Relaxed surfaces of CoRh2Pb3 (Pmma)

Miller indices refer to the conventional cell with roughly a = 5.5 Å, b = 4.5 Å, c = 9.8 Å. A slab's termination, or an adsorbate's site, needn't be the most stable one. Unless it was free, the lattice is the bulk crystal's, which may come from another functional.

A (212) slab (12 Co, 36 Pb and 24 Rh atoms, net moment 0.3 μB), relaxed in r2SCAN with the first 24 atoms held:
72
Lattice="10.6012 0 0 2.9895 10.8207 0 0 0 25.8795" pbc="T T F"
Pb 6.456 2.539 11.492
Pb 7.951 8.078 11.555
Pb 3.083 0.622 11.835
Rh 8.328 0.496 11.872
Rh 3.806 3.307 11.869
Rh 9.106 3.307 11.869
Pb 4.528 5.993 11.904
Rh 9.884 6.119 11.867
Co 5.301 8.718 11.869
Co 10.601 8.718 11.869
Pb 1.156 4.076 12.247
Pb 2.65 9.358 12.184
Pb 10.262 1.487 13.633
Pb 11.757 7.026 13.696
Rh 4.584 10.308 13.925
Rh 2.311 2.256 14.01
Rh 7.612 2.256 14.01
Pb 8.384 4.976 13.974
Co 3.806 7.666 14.01
Co 9.106 7.666 14.01
Pb 9.829 10.356 14.047
Rh 3.028 5.024 14.096
Pb 6.456 8.306 14.325
Pb 4.961 3.025 14.388
Pb 9.62 4.571 7.105
Pb 10.939 9.97 7.093
Pb 2.698 0.652 7.477
Pb 6.068 2.762 7.596
Pb 7.503 8.058 7.57
Co 10.508 0.07 7.725
Rh 6.973 5.409 7.676
Pb 4.271 6.196 7.675
Co 8.254 10.714 7.706
Rh 0.706 2.488 7.838
Rh 1.564 5.517 7.786
Rh 12.831 8.183 7.891
Pb 2.731 3.578 9.241
Pb 4.254 9.159 9.334
Rh 4.566 1.564 9.665
Rh 5.317 4.387 9.732
Rh 10.624 4.371 9.737
Pb 11.254 7.083 9.718
Co 6.802 9.799 9.719
Pb 9.721 1.681 9.77
Rh 6.05 7.126 9.806
Co 12.098 9.787 9.764
Pb 9.493 10.396 9.99
Pb 8.003 5.11 10.09
Pb 3.413 0.452 15.79
Pb 4.914 5.985 15.888
Rh 0.792 1.168 16.128
Pb 1.69 3.847 16.15
Co 2.305 6.596 16.13
Co 7.602 6.575 16.149
Rh 8.33 9.239 16.114
Pb 3.161 9.305 16.106
Rh 6.09 1.186 16.158
Rh 6.874 4.018 16.177
Pb 8.682 1.983 16.631
Pb 10.144 7.216 16.557
Rh 12.187 8.211 17.967
Rh 9.846 0.022 18.067
Rh 10.694 3.057 18.055
Rh 4.434 0.162 18.212
Co 11.494 5.484 18.166
Co 6.143 5.672 18.173
Pb 10.124 10.193 18.212
Pb 5.352 2.826 18.273
Pb 6.869 8.334 18.33
Pb 8.705 4.899 18.402
Pb 1.779 0.974 18.777
Pb 3.453 6.402 18.784

A (101) slab (12 Co, 36 Pb and 24 Rh atoms, net moment 0.7 μB), relaxed in r2SCAN with the first 32 atoms held:
72
Lattice="8.9829 0 0 0 11.2261 0 0 0 29.1124" pbc="T T F"
Rh 0 1.378 12.122
Rh 4.491 1.378 12.122
Pb 0 4.206 12.081
Co 0 6.991 12.122
Co 4.491 6.991 12.122
Pb 4.491 9.823 12.083
Pb 4.491 4.159 12.161
Pb 0 9.777 12.164
Pb 2.246 6.903 13.697
Pb 6.737 6.903 13.697
Pb 2.246 1.414 13.769
Pb 6.737 1.414 13.769
Rh 4.491 8.334 14.46
Rh 0 2.884 14.555
Co 0 5.58 14.557
Co 4.491 5.58 14.557
Rh 0 8.276 14.56
Rh 0 11.193 14.557
Rh 4.491 11.193 14.557
Rh 4.491 2.826 14.655
Pb 2.246 9.746 15.345
Pb 6.737 9.746 15.345
Pb 2.246 4.257 15.417
Pb 6.737 4.257 15.417
Pb 4.491 1.336 17.032
Pb 0 1.383 16.951
Co 0 4.168 16.993
Co 4.491 4.168 16.993
Pb 0 6.954 17.034
Pb 4.491 7 16.954
Rh 0 9.781 16.993
Rh 4.491 9.781 16.993
Pb 0 6.971 7.325
Pb 0 1.468 7.365
Rh 0 4.268 7.435
Co 0 9.686 7.575
Pb 2.446 9.793 8.41
Pb 6.537 9.793 8.41
Pb 2.377 4.293 8.655
Pb 6.606 4.293 8.655
Rh 0 2.849 9.748
Co 4.491 8.464 9.675
Rh 0 11.129 9.687
Rh 4.491 2.893 9.792
Rh 0 5.718 9.8
Co 0 8.473 9.8
Rh 4.491 11.077 9.766
Rh 4.491 5.656 9.919
Pb 2.257 1.353 10.344
Pb 6.726 1.353 10.344
Pb 2.276 7.185 10.387
Pb 6.707 7.185 10.387
Pb 2.241 4.032 18.702
Pb 6.742 4.032 18.702
Pb 2.218 9.805 18.77
Pb 6.765 9.805 18.77
Rh 0 0.151 19.318
Co 4.491 2.716 19.332
Rh 0 5.449 19.267
Rh 4.491 5.505 19.286
Rh 4.491 8.316 19.336
Co 0 2.692 19.377
Rh 0 8.267 19.352
Rh 4.491 0.015 19.461
Pb 2.101 6.889 20.502
Pb 6.882 6.889 20.502
Pb 2.032 1.318 20.743
Pb 6.951 1.318 20.743
Co 4.491 1.564 21.501
Rh 4.491 6.917 21.669
Pb 4.491 4.249 21.799
Pb 4.491 9.675 21.756

A (010) slab (8 Co, 24 Pb and 16 Rh atoms, net moment 1.1 μB), relaxed in r2SCAN with the first 28 atoms held:
48
Lattice="5.6296 0 0 0 9.7125 0 0 0 32.3858" pbc="T T F"
Pb 1.407 0.713 11.701
Pb 1.407 4 11.701
Pb 4.222 5.713 11.701
Pb 4.222 8.999 11.701
Co 0 0 13.947
Co 2.815 0 13.947
Rh 1.465 2.334 13.947
Pb 4.269 2.431 13.947
Rh 0 4.856 13.947
Rh 2.815 4.856 13.947
Pb 1.361 7.282 13.947
Rh 4.164 7.379 13.947
Pb 1.407 0.713 16.193
Pb 1.407 4 16.193
Pb 4.222 5.713 16.193
Pb 4.222 8.999 16.193
Co 0 0 18.439
Co 2.815 0 18.439
Rh 1.35 2.334 18.439
Pb 4.176 2.431 18.439
Rh 0 4.856 18.439
Rh 2.815 4.856 18.439
Pb 1.454 7.282 18.439
Rh 4.28 7.379 18.439
Pb 1.407 0.713 20.684
Pb 1.407 4 20.684
Pb 4.222 5.713 20.684
Pb 4.222 8.999 20.684
Pb 1.404 3.853 7.234
Pb 4.226 5.86 7.234
Pb 4.223 2.447 9.26
Pb 1.407 7.265 9.26
Co 0 0 9.435
Co 2.815 0 9.441
Rh 2.815 4.856 9.448
Rh 1.409 2.284 9.468
Rh 0 4.856 9.454
Rh 4.221 7.428 9.468
Rh 0 4.856 22.806
Rh 2.815 4.856 22.803
Rh 1.406 2.344 22.89
Rh 4.223 7.369 22.89
Co 0 0 22.966
Co 2.815 0 22.97
Pb 4.221 2.543 23.155
Pb 1.409 7.169 23.155
Pb 1.407 0.9 25.184
Pb 4.223 8.813 25.184

A (014) slab (12 Co, 36 Pb and 24 Rh atoms, net moment 1.9 μB), relaxed in r2SCAN:
72
Lattice="5.6296 0 0 0 20.4231 0 0 0 25.9811" pbc="T T F"
Pb 4.168 1.704 7.073
Pb 1.402 11.95 7.24
Pb 1.372 6.424 7.578
Pb 1.39 19.349 7.648
Pb 4.13 9.149 7.683
Pb 4.225 16.648 7.713
Rh 4.19 19.46 7.694
Rh 1.334 9.185 7.809
Co 0.104 3.93 7.884
Co 2.684 3.914 7.874
Rh 2.934 14.148 7.949
Rh 5.55 14.147 7.957
Pb 4.193 5.752 9.135
Pb 1.412 15.83 9.368
Rh 4.267 2.833 9.707
Co 0.031 7.942 9.72
Rh 5.618 18.164 9.746
Co 2.772 7.949 9.77
Rh 2.825 18.149 9.77
Pb 4.288 12.832 9.876
Rh 1.498 12.974 9.937
Pb 1.434 2.865 10.007
Pb 4.238 0.141 10.122
Pb 1.408 10.272 10.243
Pb 4.225 9.523 11.5
Pb 1.421 19.706 11.622
Rh 4.301 6.767 11.743
Pb 1.459 6.687 11.777
Pb 4.181 16.949 11.832
Rh 1.345 16.93 11.938
Rh 0.004 1.612 12.042
Rh 2.858 1.622 12.007
Co 0.048 11.836 12.002
Co 2.801 11.841 11.999
Pb 4.26 4.045 12.17
Pb 1.422 14.204 12.353
Pb 4.237 13.453 13.629
Pb 1.445 3.19 13.811
Rh 2.819 5.622 13.939
Rh 0.043 5.612 13.974
Rh 4.16 10.727 14.043
Co 2.863 15.821 13.979
Co 5.616 15.816 13.982
Pb 1.367 10.708 14.149
Rh 1.486 0.467 14.238
Pb 4.274 0.547 14.204
Pb 4.236 7.951 14.359
Pb 1.41 18.134 14.481
Pb 4.223 17.385 15.738
Pb 1.423 7.093 15.859
Pb 4.249 4.369 15.974
Rh 4.313 14.683 16.044
Pb 1.473 14.825 16.105
Rh 0.01 9.508 16.211
Rh 2.803 9.494 16.235
Co 5.587 19.709 16.211
Rh 1.453 4.401 16.274
Co 2.846 19.716 16.261
Pb 4.227 11.827 16.613
Pb 1.378 1.482 16.846
Rh 0.119 13.509 18.032
Rh 2.735 13.51 18.024
Co 2.919 3.304 18.098
Co 5.499 3.32 18.107
Rh 4.149 18.472 18.172
Rh 1.375 8.198 18.287
Pb 4.205 8.308 18.333
Pb 1.41 11.009 18.268
Pb 1.315 18.508 18.298
Pb 4.187 0.81 18.403
Pb 4.216 15.708 18.741
Pb 1.353 5.53 18.908

A (013) slab (16 Co, 48 Pb and 32 Rh atoms, net moment 3 μB), relaxed in r2SCAN:
96
Lattice="5.6296 0 0 0 33.2199 0 0 0 24.9253" pbc="T T F"
Pb 1.381 6.164 7.54
Co 2.789 3.717 7.564
Co 0.008 3.755 7.558
Pb 1.432 22.844 7.575
Pb 1.4 11.653 7.843
Pb 1.423 28.309 7.772
Pb 4.36 25.353 7.852
Pb 4.113 8.787 7.95
Rh 1.533 25.552 8.016
Rh 1.323 8.864 8.083
Rh 2.907 13.746 8.808
Rh 5.562 13.747 8.817
Rh 2.899 30.373 8.77
Rh 5.537 30.372 8.757
Pb 4.215 16.18 8.949
Pb 4.262 21.64 8.88
Pb 4.23 32.832 8.879
Rh 4.245 2.311 9.099
Pb 4.185 5.331 9.058
Pb 1.411 2.151 9.237
Pb 1.382 18.775 9.204
Rh 4.181 18.911 9.259
Co 2.826 23.881 9.725
Co 0.062 7.375 9.847
Co 0.047 23.862 9.759
Co 2.719 7.37 9.917
Pb 1.406 15.165 10.539
Pb 4.183 28.802 10.464
Pb 1.41 31.765 10.48
Pb 1.4 9.64 10.617
Pb 4.273 12.234 10.553
Pb 1.428 26.137 10.567
Rh 1.347 28.883 10.554
Rh 1.484 12.361 10.672
Rh 2.837 0.803 11.131
Rh 5.624 0.79 11.184
Rh 2.833 17.369 11.21
Rh 5.593 17.384 11.169
Pb 4.245 3.154 11.722
Rh 4.308 5.937 11.748
Pb 4.219 8.687 11.75
Pb 1.366 22.455 11.688
Rh 4.155 22.505 11.654
Pb 4.243 25.236 11.65
Pb 1.454 5.889 11.826
Pb 4.195 19.754 11.785
Co 0.011 27.519 12.411
Co 2.821 27.524 12.415
Co 0.006 10.947 12.51
Co 2.826 10.952 12.515
Pb 1.38 18.718 13.14
Pb 4.269 32.582 13.099
Pb 1.43 2.098 13.203
Pb 4.181 16.016 13.237
Pb 1.404 29.784 13.175
Rh 1.493 32.534 13.177
Pb 1.428 13.235 13.275
Rh 1.34 15.966 13.271
Rh 2.809 4.462 13.742
Rh 0.018 21.103 13.715
Rh 0.022 4.448 13.794
Rh 2.778 21.087 13.757
Rh 4.299 26.11 14.253
Pb 4.215 28.831 14.308
Pb 4.225 6.706 14.446
Rh 4.162 9.588 14.371
Pb 4.243 12.335 14.358
Pb 4.22 23.306 14.386
Pb 1.458 26.237 14.372
Pb 1.369 9.669 14.461
Co 5.534 31.101 15.008
Co 2.876 31.096 15.079
Co 0.011 14.591 15.2
Co 2.861 14.61 15.167
Pb 4.226 3.101 15.689
Rh 1.366 19.561 15.666
Pb 4.196 19.696 15.721
Rh 1.43 2.94 15.826
Pb 1.37 33.141 15.867
Pb 1.415 5.64 16.047
Pb 1.447 16.832 16.045
Pb 1.401 22.291 15.977
Rh 0.092 24.725 16.117
Rh 2.747 24.724 16.108
Rh 0.084 8.098 16.155
Rh 2.722 8.099 16.168
Rh 4.138 29.608 16.843
Rh 4.348 12.919 16.91
Pb 1.299 29.684 16.975
Pb 1.545 13.118 17.073
Pb 4.214 26.819 17.082
Pb 4.238 10.162 17.153
Co 2.823 1.496 17.368
Co 5.604 1.534 17.361
Pb 4.247 15.627 17.35
Pb 4.196 32.308 17.385

A (212) slab (12 Co, 36 Pb and 24 Rh atoms, net moment 0.4 μB), relaxed in r2SCAN with the first 26 atoms held:
72
Lattice="10.6012 0 0 2.9895 10.8207 0 0 0 27.3283" pbc="T T F"
Pb 6.456 2.539 11.492
Pb 7.951 8.078 11.555
Pb 3.083 0.622 11.835
Rh 8.328 0.496 11.872
Rh 3.806 3.307 11.869
Rh 9.106 3.307 11.869
Pb 4.528 5.993 11.904
Rh 9.884 6.119 11.867
Co 5.301 8.718 11.869
Co 10.601 8.718 11.869
Pb 1.156 4.076 12.247
Pb 2.65 9.358 12.184
Pb 10.262 1.487 13.633
Pb 11.757 7.026 13.696
Rh 4.584 10.308 13.925
Rh 2.311 2.256 14.01
Rh 7.612 2.256 14.01
Pb 8.384 4.976 13.974
Co 3.806 7.666 14.01
Co 9.106 7.666 14.01
Pb 9.829 10.356 14.047
Rh 3.028 5.024 14.096
Pb 6.456 8.306 14.325
Pb 4.961 3.025 14.388
Pb 3.467 0.436 15.773
Pb 4.961 5.975 15.837
Pb 2.485 0.76 7.044
Pb 9.57 4.6 7.109
Pb 5.978 2.771 7.603
Pb 7.4 8.067 7.563
Rh 6.929 5.409 7.688
Pb 4.22 6.175 7.69
Rh 11.22 2.498 7.823
Rh 1.544 5.478 7.779
Co 7.802 10.78 7.777
Co 13.549 10.804 7.793
Rh 2.354 8.203 7.952
Pb 2.696 3.489 9.223
Pb 4.299 9.193 9.38
Rh 4.611 1.548 9.73
Pb 9.65 1.666 9.744
Rh 5.268 4.401 9.727
Rh 10.607 4.367 9.742
Pb 11.249 7.075 9.681
Pb 9.634 10.335 9.709
Rh 6.032 7.116 9.812
Co 12.167 9.707 9.766
Co 6.832 9.814 9.808
Pb 7.989 5.106 10.095
Rh 0.814 1.162 16.131
Pb 1.684 3.849 16.142
Co 2.342 6.592 16.143
Co 7.634 6.56 16.114
Rh 8.371 9.219 16.093
Pb 3.115 9.307 16.065
Rh 6.105 1.186 16.155
Rh 6.88 4.01 16.178
Pb 10.178 7.206 16.538
Pb 8.713 1.993 16.643
Rh 12.205 8.192 17.99
Rh 9.838 0.001 18.055
Rh 10.808 2.992 18.14
Co 6.218 5.68 18.145
Rh 4.466 0.091 18.213
Co 11.53 5.561 18.184
Pb 10.141 10.193 18.221
Pb 5.321 2.809 18.271
Pb 6.985 8.282 18.339
Pb 8.782 4.846 18.383
Pb 1.774 0.618 18.79
Pb 3.616 6.606 18.807
Pb 2.352 3.732 19.662

A (001) slab (8 Co, 24 Pb and 16 Rh atoms, net moment 1.8 μB), relaxed in r2SCAN with the first 28 atoms held:
48
Lattice="5.6296 0 0 0 8.9829 0 0 0 33.9418" pbc="T T F"
Pb 4.176 0 12.158
Pb 4.269 4.491 12.158
Rh 1.35 0 12.255
Rh 1.465 4.491 12.255
Pb 1.407 2.246 13.876
Pb 1.407 6.737 13.876
Co 0 0 14.589
Co 2.815 0 14.589
Co 0 4.491 14.589
Co 2.815 4.491 14.589
Pb 4.222 2.246 15.302
Pb 4.222 6.737 15.302
Rh 4.28 0 16.922
Rh 4.164 4.491 16.922
Pb 1.454 0 17.019
Pb 1.361 4.491 17.019
Pb 4.222 2.246 18.588
Pb 4.222 6.737 18.588
Rh 0 0 19.445
Rh 2.815 0 19.445
Rh 0 4.491 19.445
Rh 2.815 4.491 19.445
Pb 1.407 2.246 20.302
Pb 1.407 6.737 20.302
Pb 4.176 0 21.871
Pb 4.269 4.491 21.871
Rh 1.35 0 21.968
Rh 1.465 4.491 21.968
Pb 1.429 4.491 7.395
Rh 4.253 4.491 7.423
Pb 4.225 2.119 8.643
Pb 4.225 6.864 8.643
Rh 2.858 4.491 9.771
Rh 5.619 4.491 9.784
Rh 2.852 0 9.852
Rh 5.563 0 9.851
Pb 1.411 2.243 10.477
Pb 1.411 6.74 10.477
Pb 1.388 2.302 23.756
Pb 1.388 6.681 23.756
Co 2.785 0 24.184
Co 5.549 0 24.198
Co 5.496 4.491 24.18
Co 2.822 4.491 24.284
Pb 4.205 2.536 25.522
Pb 4.205 6.447 25.522
Rh 4.246 0 26.287
Pb 1.442 0 26.607

A (211) slab (20 Co, 60 Pb and 40 Rh atoms, net moment 2.1 μB), relaxed in r2SCAN with the first 44 atoms held:
120
Lattice="10.6012 0 0 2.9895 20.0021 0 0 0 25.9387" pbc="T T F"
Pb 4.961 7.602 11.056
Pb 11.757 17.603 11.056
Co 2.311 8.295 11.226
Co 7.612 8.295 11.226
Co 3.806 18.296 11.226
Co 9.106 18.296 11.226
Pb 10.262 8.987 11.396
Pb 6.456 18.988 11.396
Pb 1.539 5.64 11.843
Rh 6.895 5.756 11.78
Pb 8.384 15.66 11.766
Rh 3.028 15.733 11.875
Pb 3.467 2.178 12.18
Pb 10.262 12.179 12.18
Rh 0.816 3.01 12.384
Rh 6.117 3.01 12.384
Rh 2.311 13.011 12.384
Rh 7.612 13.011 12.384
Pb 8.767 3.842 12.588
Pb 4.961 13.843 12.588
Pb 0.094 0.379 12.925
Rh 1.594 10.288 12.893
Rh 5.339 0.264 12.988
Pb 6.839 10.361 13.002
Pb 8.767 7.033 13.372
Pb 4.961 17.034 13.372
Co 6.117 7.726 13.542
Co 11.417 7.726 13.542
Co 7.612 17.727 13.542
Co 12.912 17.727 13.542
Pb 3.467 8.418 13.712
Pb 10.262 18.419 13.712
Pb 5.394 5.09 14.082
Rh 6.895 15.188 14.096
Rh 10.639 5.163 14.191
Pb 12.14 15.073 14.159
Pb 7.272 1.609 14.496
Pb 3.467 11.61 14.496
Rh 4.622 2.441 14.7
Rh 9.923 2.441 14.7
Rh 6.117 12.442 14.7
Rh 11.417 12.442 14.7
Pb 1.972 3.273 14.904
Pb 8.767 13.274 14.904
Pb 4.458 6.712 7.277
Pb 6.636 3.288 7.461
Pb 2.817 13.114 7.473
Pb 1.278 4.85 7.744
Rh 6.193 16.773 7.712
Pb 8.183 14.905 7.781
Rh 3.999 4.101 7.882
Rh 10.727 13.758 7.892
Rh 9.247 4.191 7.966
Rh 5.381 14.241 7.964
Pb 3.08 1.548 8.332
Pb 9.75 11.374 8.341
Pb 8.172 18.329 8.435
Rh 8.329 1.389 8.596
Pb 11.733 8.223 8.559
Pb 6.476 9.38 8.615
Rh 4.537 11.289 8.606
Pb 13.312 19.47 8.685
Co 5.381 18.869 8.915
Co 3.749 8.843 8.957
Co 9.049 8.839 9.056
Co 10.604 19.013 9.143
Pb 8.397 6.238 9.388
Rh 2.936 6.304 9.547
Pb 4.423 16.237 9.543
Rh 9.799 16.326 9.611
Pb 10.353 2.674 9.828
Pb 6.505 12.661 9.804
Rh 2.354 3.6 10.108
Rh 7.638 3.614 10.066
Rh 3.815 13.605 10.068
Rh 9.099 13.573 10.087
Pb 11.794 14.435 10.197
Pb 5.014 4.447 10.277
Rh 1.567 0.789 10.587
Pb 2.92 10.972 10.605
Pb 6.733 1.007 10.674
Rh 8.323 10.814 10.704
Pb 10.78 9.781 15.211
Rh 12.194 19.739 15.187
Rh 5.34 9.749 15.262
Pb 6.957 19.877 15.345
Pb 1.981 6.438 15.707
Pb 8.716 16.443 15.732
Co 9.941 7.077 15.849
Co 4.646 7.185 15.807
Co 6.114 17.148 15.847
Co 11.421 17.188 15.825
Pb 7.199 7.936 16.002
Pb 3.377 17.885 16.073
Rh 4.057 4.648 16.366
Pb 5.504 14.458 16.392
Rh 10.708 14.66 16.357
Pb 9.186 4.418 16.545
Rh 9.85 11.7 16.819
Rh 8.337 1.877 16.934
Rh 3.041 1.982 17.007
Rh 4.463 11.878 16.989
Pb 0.399 1.13 17.129
Pb 7.158 11.127 17.098
Rh 9.282 9.101 17.292
Rh 5.388 19.18 17.317
Pb 5.722 2.625 17.362
Pb 12.356 12.605 17.401
Pb 3.944 9.313 17.653
Pb 10.787 19.413 17.66
Co 8.565 6.674 17.922
Co 9.952 17.027 17.873
Co 3.176 6.798 17.961
Co 4.741 16.619 18.002
Pb 5.755 6.036 18.178
Rh 3.694 14.275 18.235
Pb 12.323 15.977 18.256
Pb 11.241 7.605 18.449
Pb 7.37 17.684 18.401
Pb 2.599 4.166 18.612

A (010) slab (8 Co, 24 Pb and 16 Rh atoms, net moment 1.4 μB), relaxed in r2SCAN with the first 24 atoms held:
48
Lattice="5.6296 0 0 0 9.7125 0 0 0 30.1401" pbc="T T F"
Pb 1.407 0.713 11.701
Pb 1.407 4 11.701
Pb 4.222 5.713 11.701
Pb 4.222 8.999 11.701
Co 0 0 13.947
Co 2.815 0 13.947
Rh 1.465 2.334 13.947
Pb 4.269 2.431 13.947
Rh 0 4.856 13.947
Rh 2.815 4.856 13.947
Pb 1.361 7.282 13.947
Rh 4.164 7.379 13.947
Pb 1.407 0.713 16.193
Pb 1.407 4 16.193
Pb 4.222 5.713 16.193
Pb 4.222 8.999 16.193
Co 0 0 18.439
Co 2.815 0 18.439
Rh 1.35 2.334 18.439
Pb 4.176 2.431 18.439
Rh 0 4.856 18.439
Rh 2.815 4.856 18.439
Pb 1.454 7.282 18.439
Rh 4.28 7.379 18.439
Pb 1.408 0.755 7.092
Pb 4.222 8.957 7.092
Pb 1.406 4 7.169
Pb 4.223 5.713 7.169
Co 0 0 9.415
Co 2.815 0 9.416
Pb 4.223 2.448 9.392
Pb 1.407 7.264 9.392
Rh 1.408 2.314 9.46
Rh 0 4.856 9.458
Rh 2.815 4.856 9.455
Rh 4.222 7.399 9.46
Pb 1.409 0.695 20.675
Pb 1.406 3.981 20.697
Pb 4.224 5.731 20.697
Pb 4.22 9.017 20.675
Rh 1.429 2.289 22.824
Rh 0 4.856 22.808
Rh 2.815 4.856 22.805
Rh 4.2 7.424 22.824
Co 0 0 22.919
Co 2.815 0 23.057
Pb 4.236 2.535 23.225
Pb 1.393 7.177 23.225

A (100) slab (8 Co, 24 Pb and 16 Rh atoms, net moment 0.3 μB), relaxed in r2SCAN with the first 20 atoms held:
48
Lattice="8.9829 0 0 0 9.7125 0 0 0 25.6792" pbc="T T F"
Pb 2.246 0.713 11.432
Pb 6.737 0.713 11.432
Rh 4.491 2.334 11.374
Pb 2.246 4 11.432
Pb 6.737 4 11.432
Pb 0 7.282 11.386
Rh 0 2.334 11.49
Pb 4.491 7.282 11.479
Co 0 0 12.84
Co 4.491 0 12.84
Rh 0 4.856 12.84
Rh 4.491 4.856 12.84
Pb 4.491 2.431 14.2
Pb 2.246 5.713 14.247
Pb 6.737 5.713 14.247
Rh 0 7.379 14.189
Pb 2.246 8.999 14.247
Pb 6.737 8.999 14.247
Pb 0 2.431 14.294
Rh 4.491 7.379 14.305
Rh 0 4.766 7.528
Co 4.491 0.075 7.703
Pb 2.076 9.068 8.295
Pb 6.906 9.068 8.295
Pb 2.358 5.735 8.36
Pb 6.625 5.735 8.36
Pb 4.491 2.487 8.633
Pb 0 2.407 8.664
Rh 0 7.345 8.768
Rh 4.491 7.48 8.836
Rh 4.491 4.824 9.934
Co 0 0.021 10.026
Rh 0 4.887 10.089
Co 4.491 9.7 10.132
Co 0 0.027 15.528
Rh 4.491 4.81 15.585
Rh 0 4.911 15.729
Co 4.491 9.702 15.663
Rh 4.491 2.377 16.85
Rh 0 2.297 16.929
Pb 0 7.266 16.967
Pb 4.491 7.306 17.071
Pb 2.138 4.025 17.32
Pb 6.845 4.025 17.32
Pb 2.412 0.704 17.363
Pb 6.571 0.704 17.363
Co 0 9.662 17.886
Rh 4.491 4.939 18.165

A (021) slab (20 Co, 60 Pb and 40 Rh atoms), relaxed in r2SCAN:
120
Lattice="5.6296 0 0 0 39.8749 0 0 0 25.36" pbc="T T F"
Pb 1.419 36.805 7.288
Co 2.681 39.157 7.286
Pb 4.224 9.574 7.388
Pb 4.203 29.436 7.37
Co 0.147 39.264 7.427
Pb 1.398 17.095 7.53
Rh 4.284 37.322 7.815
Rh 4.211 17.309 7.863
Pb 4.278 6.284 8.075
Pb 4.195 26.178 8.071
Pb 1.471 4.638 8.336
Pb 1.379 24.492 8.356
Rh 2.826 34.894 8.512
Rh 5.603 34.894 8.496
Pb 4.221 12.699 8.63
Rh 2.802 15.008 8.559
Rh 5.617 15.011 8.556
Pb 4.213 32.578 8.593
Pb 1.375 1.302 8.891
Pb 1.377 21.186 8.929
Rh 1.395 32.475 9.115
Rh 1.41 12.588 9.152
Pb 4.192 19.634 9.176
Pb 4.177 39.645 9.443
Co 0.053 10.474 9.515
Co 2.786 10.482 9.528
Co 0.022 30.363 9.494
Co 2.751 30.362 9.49
Pb 1.446 8.095 9.917
Pb 1.382 27.99 9.911
Rh 4.256 8.313 9.966
Rh 4.196 28.209 9.974
Pb 4.203 16.461 10.336
Pb 4.203 36.366 10.279
Rh 0.046 5.79 10.515
Rh 2.888 5.794 10.522
Rh 2.796 25.684 10.507
Rh 5.595 25.686 10.507
Rh 1.494 3.286 10.782
Pb 4.295 3.414 10.819
Pb 1.386 14.754 10.801
Pb 4.195 23.324 10.797
Pb 1.388 34.653 10.758
Rh 1.379 23.194 10.872
Co 0.002 1.018 11.35
Co 2.761 1.003 11.349
Co 2.78 20.913 11.326
Co 5.594 20.906 11.324
Pb 1.379 31.515 11.65
Pb 1.396 11.593 11.685
Pb 4.193 30.231 11.937
Pb 1.32 38.521 11.943
Pb 4.215 10.27 11.975
Pb 1.377 18.562 11.97
Rh 4.162 18.708 11.956
Rh 4.096 38.574 11.986
Pb 4.285 7.126 12.529
Pb 4.195 27.042 12.514
Rh 0.02 36.196 12.63
Rh 2.835 16.177 12.73
Rh 0.006 16.286 12.689
Rh 2.821 36.088 12.671
Pb 1.47 5.372 12.831
Pb 1.38 25.332 12.846
Pb 1.4 2.228 13.385
Rh 1.281 13.799 13.374
Pb 4.135 13.853 13.417
Pb 1.378 22.142 13.423
Rh 1.348 33.665 13.404
Pb 4.192 33.812 13.39
Pb 4.21 0.905 13.675
Pb 4.194 20.858 13.71
Co 2.817 11.48 14.01
Co 5.576 11.495 14.011
Co 2.779 31.467 14.036
Co 5.595 31.46 14.034
Pb 1.481 9.085 14.541
Rh 4.193 29.179 14.488
Rh 4.309 9.212 14.578
Pb 4.203 17.72 14.602
Pb 1.38 29.049 14.563
Pb 4.201 37.62 14.558
Rh 0.073 6.705 14.838
Rh 2.861 6.708 14.845
Rh 2.78 26.688 14.853
Rh 5.611 26.689 14.853
Pb 1.388 35.912 15.024
Pb 1.388 16.007 15.081
Rh 1.441 4.185 15.394
Pb 4.261 4.403 15.443
Rh 1.382 24.164 15.386
Pb 4.197 24.383 15.449
Co 2.868 2.024 15.845
Co 5.601 2.017 15.832
Pb 1.363 12.728 15.917
Co 2.837 22.01 15.866
Co 5.566 22.011 15.87
Rh 4.21 19.898 16.245
Pb 1.377 32.74 16.184
Rh 4.225 39.786 16.208
Pb 4.192 31.188 16.431
Pb 4.19 11.196 16.469
Pb 1.407 39.674 16.73
Rh 0.011 17.48 16.848
Pb 1.398 19.795 16.767
Rh 2.802 37.362 16.804
Rh 5.617 37.365 16.801
Rh 2.788 17.479 16.864
Pb 4.286 7.86 17.024
Pb 4.194 27.881 17.004
Pb 1.463 6.215 17.285
Pb 1.38 26.195 17.289
Rh 1.469 15.051 17.545
Rh 1.396 35.064 17.497
Pb 4.212 35.278 17.83
Co 2.962 13.109 17.933
Pb 1.409 2.924 17.972
Pb 1.388 22.937 17.99
Co 5.496 13.216 18.074
Pb 4.233 15.568 18.072
